Relaxed structures: P-3m1 PtTe2(0001) on Pmmn CuTe(001)

9 cells of PtTe2(0001) on 10 of CuTe(001), with [5-4-10] along [3-10]; the film is strained by +3.9% and −3.8% in the plane and +0.5% along its normal. The learned potential PET-MAD placed the film on the substrate, for up to three pairs of terminations. DFT then relaxed up to 6 Å on each side of the interface, with the rest of the substrate held and the rest of the film rigid, and the same atoms of each slab alone.

The interface (40 Cu, 27 Pt and 94 Te atoms), relaxed in r2SCAN+rVV10:
161
Lattice="-9.5846 3.9844 0 -3.1949 -11.9533 0 0 0 40.96" pbc="T T F"
Te -11.184 -7.982 6.677
Te -7.989 -7.982 6.677
Te -4.795 -7.982 6.677
Te -11.184 -3.997 6.677
Te -7.989 -3.997 6.677
Te -4.795 -3.997 6.677
Te -1.6 -3.997 6.677
Te -7.989 -0.013 6.677
Te -4.795 -0.013 6.677
Te -1.6 -0.013 6.677
Cu -4.791 -9.975 8.34
Cu -11.181 -5.99 8.34
Cu -7.986 -5.99 8.34
Cu -4.791 -5.99 8.34
Cu -11.181 -2.006 8.34
Cu -7.986 -2.006 8.34
Cu -4.791 -2.006 8.34
Cu -1.596 -2.006 8.34
Cu -7.986 1.978 8.34
Cu -4.791 1.978 8.34
Cu -9.579 -7.977 8.859
Cu -6.384 -7.977 8.859
Cu -3.189 -7.977 8.859
Cu -9.579 -3.993 8.859
Cu -6.384 -3.993 8.859
Cu -3.189 -3.993 8.859
Cu -9.579 -0.009 8.859
Cu -6.384 -0.009 8.859
Cu -3.189 -0.009 8.859
Cu -9.579 3.976 8.859
Te -6.392 -9.969 10.512
Te -3.198 -9.969 10.512
Te -9.587 -5.984 10.512
Te -6.392 -5.984 10.512
Te -3.198 -5.984 10.512
Te -9.587 -2 10.512
Te -6.392 -2 10.512
Te -3.198 -2 10.512
Te -9.587 1.985 10.512
Te -6.392 1.985 10.512
Te -11.189 -8.002 13.622
Te -7.97 -7.993 13.601
Te -4.798 -7.984 13.595
Te -11.172 -3.982 13.6
Te -7.991 -3.962 13.61
Te -4.792 -3.965 13.625
Te -1.567 -3.975 13.635
Te -4.774 -0.017 13.648
Te -1.582 -0.032 13.633
Te -8.007 0.01 13.651
Cu -4.733 -9.979 15.23
Cu -11.145 -5.991 15.243
Cu -8.062 -5.97 15.206
Cu -4.692 -5.997 15.228
Cu -1.685 -5.966 15.265
Cu -7.976 -1.99 15.268
Cu -4.76 -2 15.324
Cu -1.655 -1.995 15.3
Cu -7.889 1.975 15.312
Cu -4.855 1.995 15.28
Cu -6.39 -7.98 15.721
Cu -9.586 -7.957 15.833
Cu -3.136 -8.009 15.799
Cu -6.354 -3.991 15.752
Cu -3.222 -3.986 15.849
Cu -9.651 -3.947 15.778
Cu -9.605 0.01 15.791
Cu -6.335 -0.019 15.848
Cu -3.23 0.006 15.816
Cu -9.528 3.942 15.782
Te -3.198 -10.02 17.442
Te -6.287 -9.932 17.415
Te -6.423 -5.994 17.355
Te -9.596 -1.965 17.445
Te -3.238 -6.024 17.477
Te -9.534 -5.924 17.451
Te -6.48 -2.033 17.465
Te -3.139 -1.984 17.509
Te -9.581 1.976 17.464
Te -6.358 2 17.511
Te -10.051 -7.313 20.85
Te -1.188 -0.628 20.843
Te -7.915 0.646 20.84
Te -7.226 -9.95 20.895
Te -3.309 -8.58 20.861
Te -6.124 -5.958 20.917
Te -2.23 -4.615 20.86
Te -8.958 -3.333 20.861
Te -5.064 -1.988 20.895
Pt -4.923 -10.346 22.245
Pt -10.602 -5.054 22.232
Pt -9.532 -1.073 22.237
Pt -8.48 2.911 22.218
Pt -7.769 -7.704 22.268
Pt -3.842 -6.358 22.277
Pt -6.692 -3.718 22.285
Pt -2.78 -2.378 22.261
Pt -5.64 0.261 22.264
Te -5.475 -8.1 23.602
Te -12.224 -6.792 23.565
Te -8.332 -5.453 23.599
Te -4.397 -4.108 23.62
Te -11.141 -2.806 23.589
Te -7.264 -1.469 23.605
Te -3.346 -0.13 23.596
Te -10.082 1.178 23.578
Te -6.212 2.511 23.585
Te -7.033 -9.791 26.191
Te -3.128 -8.463 26.191
Te -9.873 -7.135 26.191
Te -5.968 -5.807 26.191
Te -2.063 -4.479 26.191
Te -8.808 -3.151 26.191
Te -4.903 -1.823 26.191
Te -0.998 -0.495 26.191
Te -7.743 0.834 26.191
Pt -4.76 -10.206 27.56
Pt -7.6 -7.55 27.56
Pt -3.695 -6.222 27.56
Pt -10.44 -4.894 27.56
Pt -6.535 -3.566 27.56
Pt -2.63 -2.237 27.56
Pt -9.375 -0.909 27.56
Pt -5.47 0.419 27.56
Pt -8.31 3.075 27.56
Te -9.229 -9.294 28.928
Te -5.324 -7.966 28.928
Te -12.069 -6.638 28.928
Te -8.164 -5.309 28.928
Te -4.259 -3.981 28.928
Te -11.004 -2.653 28.928
Te -7.099 -1.325 28.928
Te -3.194 0.003 28.928
Te -9.939 1.331 28.928
Te -6.859 -9.616 31.584
Te -2.954 -8.287 31.584
Te -9.699 -6.959 31.584
Te -5.794 -5.631 31.584
Te -1.889 -4.303 31.584
Te -8.634 -2.975 31.584
Te -4.729 -1.647 31.584
Te -0.824 -0.319 31.584
Te -7.569 1.01 31.584
Pt -4.575 -10.021 32.95
Pt -7.415 -7.365 32.95
Pt -3.51 -6.037 32.95
Pt -10.255 -4.708 32.95
Pt -6.35 -3.38 32.95
Pt -2.445 -2.052 32.95
Pt -9.19 -0.724 32.95
Pt -5.285 0.604 32.95
Pt -8.125 3.26 32.95
Te -9.031 -9.095 34.333
Te -5.127 -7.767 34.333
Te -11.871 -6.439 34.333
Te -7.966 -5.11 34.333
Te -4.062 -3.782 34.333
Te -10.806 -2.454 34.333
Te -6.901 -1.126 34.333
Te -2.997 0.202 34.333
Te -9.741 1.53 34.333

The strained slab of P-3m1 PtTe2(0001) alone (27 Pt and 54 Te atoms), relaxed in r2SCAN+rVV10:
81
Lattice="-9.5846 3.9844 0 -3.1949 -11.9533 0 0 0 26.88" pbc="T T F"
Te -7.193 -9.934 6.692
Te -3.288 -8.606 6.692
Te -10.033 -7.278 6.692
Te -6.128 -5.95 6.692
Te -2.224 -4.622 6.692
Te -8.968 -3.294 6.692
Te -5.063 -1.966 6.691
Te -1.159 -0.637 6.691
Te -7.903 0.691 6.692
Pt -4.913 -10.345 8.081
Pt -7.753 -7.689 8.081
Pt -3.848 -6.361 8.081
Pt -10.593 -5.032 8.081
Pt -6.688 -3.704 8.081
Pt -2.783 -2.376 8.081
Pt -9.528 -1.048 8.081
Pt -5.623 0.28 8.081
Pt -8.463 2.937 8.081
Te -5.472 -8.098 9.424
Te -12.217 -6.77 9.424
Te -8.312 -5.442 9.424
Te -4.407 -4.114 9.424
Te -11.152 -2.786 9.424
Te -7.247 -1.458 9.424
Te -3.342 -0.129 9.424
Te -10.087 1.198 9.424
Te -6.182 2.527 9.424
Te -7.01 -9.739 12.074
Te -3.105 -8.411 12.074
Te -9.85 -7.082 12.074
Te -5.945 -5.754 12.074
Te -2.04 -4.426 12.074
Te -8.785 -3.098 12.074
Te -4.88 -1.77 12.074
Te -0.975 -0.442 12.074
Te -7.72 0.886 12.074
Pt -4.737 -10.154 13.443
Pt -7.577 -7.497 13.443
Pt -3.672 -6.169 13.443
Pt -10.416 -4.841 13.443
Pt -6.512 -3.513 13.443
Pt -2.607 -2.185 13.443
Pt -9.351 -0.857 13.443
Pt -5.447 0.472 13.443
Pt -8.287 3.128 13.443
Te -9.206 -9.241 14.811
Te -5.301 -7.913 14.811
Te -12.046 -6.585 14.811
Te -8.141 -5.257 14.811
Te -4.236 -3.929 14.811
Te -10.981 -2.6 14.811
Te -7.076 -1.272 14.811
Te -3.171 0.056 14.811
Te -9.916 1.384 14.811
Te -6.836 -9.563 17.466
Te -2.931 -8.235 17.466
Te -9.676 -6.907 17.466
Te -5.771 -5.578 17.466
Te -1.866 -4.25 17.466
Te -8.611 -2.922 17.466
Te -4.706 -1.594 17.466
Te -0.801 -0.266 17.466
Te -7.546 1.062 17.466
Pt -4.552 -9.968 18.833
Pt -7.392 -7.312 18.833
Pt -3.487 -5.984 18.833
Pt -10.232 -4.656 18.833
Pt -6.327 -3.328 18.833
Pt -2.422 -1.999 18.833
Pt -9.166 -0.671 18.833
Pt -5.262 0.657 18.833
Pt -8.101 3.313 18.833
Te -9.008 -9.042 20.216
Te -5.103 -7.714 20.216
Te -11.848 -6.386 20.216
Te -7.943 -5.058 20.216
Te -4.039 -3.73 20.216
Te -10.783 -2.402 20.216
Te -6.878 -1.073 20.216
Te -2.974 0.255 20.216
Te -9.718 1.583 20.216
